Relaxed crystal structures

Sc3Au (Cmcm), relaxed in PBEsol:
{"group": "Cmcm", "cell": {"a": 3.365, "b": 11.591, "c": 8.871}, "sites": [["Sc", "4c", 0, 0.0508, 0.25], ["Sc", "8f", 0, 0.3684, 0.0524], ["Au", "4c", 0, 0.7498, 0.25]]}
